Relaxed crystal structures

Sr2CoSe4 (P4/nmm), relaxed in r2SCAN:
{"group": "P4/nmm", "origin": 2, "cell": {"a": 4.25, "c": 23.136}, "sites": [["Sr", "2c", 0.25, 0.25, 0.2553], ["Sr", "2c", 0.25, 0.25, 0.5646], ["Co", "2a", 0.75, 0.25, 0], ["Se", "2c", 0.25, 0.25, 0.4288], ["Se", "2c", 0.25, 0.25, 0.7017], ["Se", "2c", 0.25, 0.25, 0.8062], ["Se", "2c", 0.25, 0.25, 0.9466]]}

Sr2CoSe4 (P21/c), relaxed in r2SCAN:
{"group": "P2_1/a", "cell": {"a": 6.233, "b": 6.366, "c": 18.295, "beta": 90.85}, "sites": [["Co", "4e", 0.2521, 0.876, -0.0008], ["Se", "4e", 0.9378, 0.8757, 0.0711], ["Se", "4e", 0.9338, 0.3724, 0.0722], ["Sr", "4e", 0.2363, 0.0002, 0.2413], ["Se", "4e", 0.7357, -0.0007, 0.2469], ["Sr", "4e", 0.7461, -0.0004, 0.4152], ["Se", "4e", 0.246, 0.0005, 0.4134]]}

Sr2CoSe4 (P21/c), relaxed in r2SCAN:
{"group": "P2_1/a", "cell": {"a": 6.161, "b": 6.107, "c": 46.974, "beta": 91.36}, "sites": [["Co", "2a", 0, 0, 0], ["Co", "4e", 0.373, 0.0018, 0.0611], ["Co", "4e", 0.7447, -0.0102, 0.1213], ["Se", "4e", 0.3702, 0.8783, 0.0124], ["Se", "4e", 0.0002, 0.1227, 0.0489], ["Se", "4e", 0.7426, 0.8767, 0.0728], ["Se", "4e", 0.3705, 0.1248, 0.1117], ["Se", "4e", 0.1105, 0.8744, 0.134], ["Se", "4e", 0.6942, 0.004, 0.1962], ["Sr", "4e", 0.1957, -0.0005, 0.1986], ["Sr", "4e", 0.7072, 0.0008, 0.2643], ["Se", "4e", 0.2072, -0.001, 0.2649], ["Sr", "4e", 0.2194, -0.0003, 0.332], ["Se", "4e", 0.7193, 0.0003, 0.3318], ["Sr", "4e", 0.7316, 0.0001, 0.3991], ["Se", "4e", 0.2316, -0.0001, 0.3992], ["Sr", "4e", 0.2439, 0, 0.4664], ["Se", "4e", 0.7439, 0, 0.4664]]}

Sr2CoSe4 (Pc), relaxed in r2SCAN:
{"group": "Pc", "cell": {"a": 9.981, "b": 4.233, "c": 8.354, "beta": 90.33}, "sites": [["Co", "2a", 0, 0.0181, 0], ["Se", "2a", 0.1278, 0.5093, -0.0005], ["Se", "2a", 0.8676, -0.0026, 0.2489], ["Sr", "2a", 0.2636, 0.956, 0.2525], ["Sr", "2a", 0.7383, 0.5292, -0.0033], ["Se", "2a", 0.5012, 0.0639, 0.0089], ["Se", "2a", 0.4988, 0.4254, 0.2411]]}

Sr2CoSe4 (Pnma), relaxed in r2SCAN:
{"group": "Pnma", "cell": {"a": 9.516, "b": 6.323, "c": 12.085}, "sites": [["Sr", "4c", 0.6618, 0.25, 0.3639], ["Sr", "4c", 0.9465, 0.25, 0.6399], ["Co", "4c", 0.2391, 0.25, 0.4566], ["Se", "4c", 1.0051, 0.25, 0.382], ["Se", "4c", 0.2663, 0.25, 0.648], ["Se", "8d", 0.3665, 0.9794, 0.392]]}

Sr2CoSe4 (Pc), relaxed in r2SCAN:
{"group": "Pa", "cell": {"a": 6.228, "b": 6.194, "c": 46.258, "beta": 91.33}, "sites": [["Co", "2a", 0, 0.7516, 0], ["Co", "2a", 0.3709, 0.7501, 0.0616], ["Co", "2a", 0.7432, 0.741, 0.1235], ["Co", "2a", 0.6271, 0.7541, 0.9389], ["Co", "2a", 0.303, 0.6806, 0.8801], ["Se", "2a", 0.3689, 0.63, 0.0124], ["Se", "2a", 1.0004, 0.8705, 0.0494], ["Se", "2a", 0.7424, 0.6296, 0.0738], ["Se", "2a", 0.3714, 0.8666, 0.1114], ["Se", "2a", 0.1232, 0.6233, 0.1356], ["Se", "2a", 0.7436, 0.881, 0.1705], ["Se", "2a", 0.6281, 0.8703, 0.9877], ["Se", "2a", -0.0023, 0.6282, 0.9511], ["Se", "2a", 0.2503, 0.866, 0.9261], ["Se", "2a", 0.679, 0.6755, 0.8885], ["Sr", "2a", 0.1084, 0.757, 0.2098], ["Se", "2a", 0.5984, 0.7304, 0.2165], ["Sr", "2a", 0.6404, 0.7508, 0.283], ["Se", "2a", 0.1388, 0.7499, 0.2815], ["Sr", "2a", 0.1509, 0.7499, 0.3498], ["Se", "2a", 0.6511, 0.7501, 0.3505], ["Sr", "2a", 0.6628, 0.75, 0.4182], ["Se", "2a", 0.1628, 0.75, 0.4182], ["Sr", "2a", 0.1746, 0.75, 0.4861], ["Se", "2a", 0.6746, 0.75, 0.4863], ["Sr", "2a", 0.6864, 0.75, 0.5542], ["Se", "2a", 0.1864, 0.75, 0.5543], ["Sr", "2a", 0.1982, 0.75, 0.6222], ["Se", "2a", 0.6982, 0.75, 0.6224], ["Sr", "2a", 0.7101, 0.7501, 0.6902], ["Se", "2a", 0.2101, 0.7499, 0.6905], ["Sr", "2a", 0.2221, 0.7493, 0.7584], ["Se", "2a", 0.7219, 0.7505, 0.7582], ["Sr", "2a", 0.7325, 0.7531, 0.8261], ["Se", "2a", 0.2313, 0.7508, 0.8268]]}

Sr2CoSe4 (Pbcm), relaxed in r2SCAN:
{"group": "Pbcm", "cell": {"a": 6.149, "b": 6.132, "c": 19.277}, "sites": [["Co", "4c", 0.0005, 0.25, 0], ["Se", "8e", 0.2266, -0.0004, 0.0638], ["Sr", "8e", 0.7476, -0.0085, 0.1394], ["Se", "4d", 0.3872, 0.1276, 0.25], ["Se", "4d", 0.111, 0.8499, 0.25]]}

Sr2CoSe4 (P21/c), relaxed in r2SCAN:
{"group": "P2_1/a", "cell": {"a": 6.134, "b": 6.159, "c": 19.63, "beta": 96.66}, "sites": [["Co", "4e", 0.1679, 0.9832, 0.0613], ["Se", "4e", 0.802, 0.1287, 0.056], ["Se", "4e", 0.5503, 0.8736, 0.1001], ["Sr", "4e", 0.6607, -0.0005, 0.2599], ["Se", "4e", 0.1587, 0.0027, 0.2553], ["Sr", "4e", 0.2197, 0.0006, 0.4182], ["Se", "4e", 0.7203, -0.0008, 0.4198]]}

Sr2CoSe4 (P21/c), relaxed in r2SCAN:
{"group": "P2_1/a", "cell": {"a": 6.252, "b": 6.33, "c": 36.536, "beta": 91.12}, "sites": [["Co", "4e", 0.3029, 0.8521, 0.0763], ["Co", "4e", 0.3015, 0.3971, 0.0763], ["Se", "4e", 1.0004, 0.8748, 0.1143], ["Se", "4e", 0.9782, 0.3756, 0.1107], ["Se", "4e", 0.6067, 0.8722, 0.0388], ["Se", "4e", 0.6236, 0.3781, 0.0429], ["Sr", "4e", 0.2186, 0.0004, 0.1996], ["Se", "4e", 0.718, -0.0005, 0.2008], ["Sr", "4e", 0.7264, -0.0002, 0.2856], ["Se", "4e", 0.2263, 0.0003, 0.2853], ["Sr", "4e", 0.2357, 0.0001, 0.3712], ["Se", "4e", 0.7358, -0.0001, 0.3714], ["Sr", "4e", 0.7452, 0, 0.4571], ["Se", "4e", 0.2452, 0, 0.4571]]}

Sr2CoSe4 (Pc), relaxed in r2SCAN:
{"group": "Pc", "cell": {"a": 28.42, "b": 6.266, "c": 6.202, "beta": 93.68}, "sites": [["Sr", "2a", 0, 0.25, 0], ["Sr", "2a", 0.1097, 0.25, 0.5322], ["Sr", "2a", 0.2211, 0.2499, 0.065], ["Sr", "2a", 0.3314, 0.2503, 0.5975], ["Sr", "2a", 0.4431, 0.2491, 0.1297], ["Sr", "2a", 0.8849, 0.2499, 0.4663], ["Co", "2a", 0.6022, 0.1495, 0.6094], ["Co", "2a", 0.603, 0.4027, 0.1077], ["Co", "2a", 0.8032, 0.2493, 0.9418], ["Se", "2a", 0.109, 0.25, 0.032], ["Se", "2a", 0.2193, 0.2501, 0.5645], ["Se", "2a", 0.3308, 0.2496, 0.0973], ["Se", "2a", 0.4397, 0.2508, 0.6299], ["Se", "2a", 0.5531, 0.3752, 0.399], ["Se", "2a", 0.5576, 0.1274, 0.9271], ["Se", "2a", 0.6474, 0.128, 0.295], ["Se", "2a", 0.6531, 0.3752, 0.8138], ["Se", "2a", 0.7787, 0.1116, 0.5737], ["Se", "2a", 0.7792, 0.3879, 0.2961], ["Se", "2a", 0.8902, 0.2499, 0.9677], ["Se", "2a", 0.9969, 0.25, 0.4991]]}
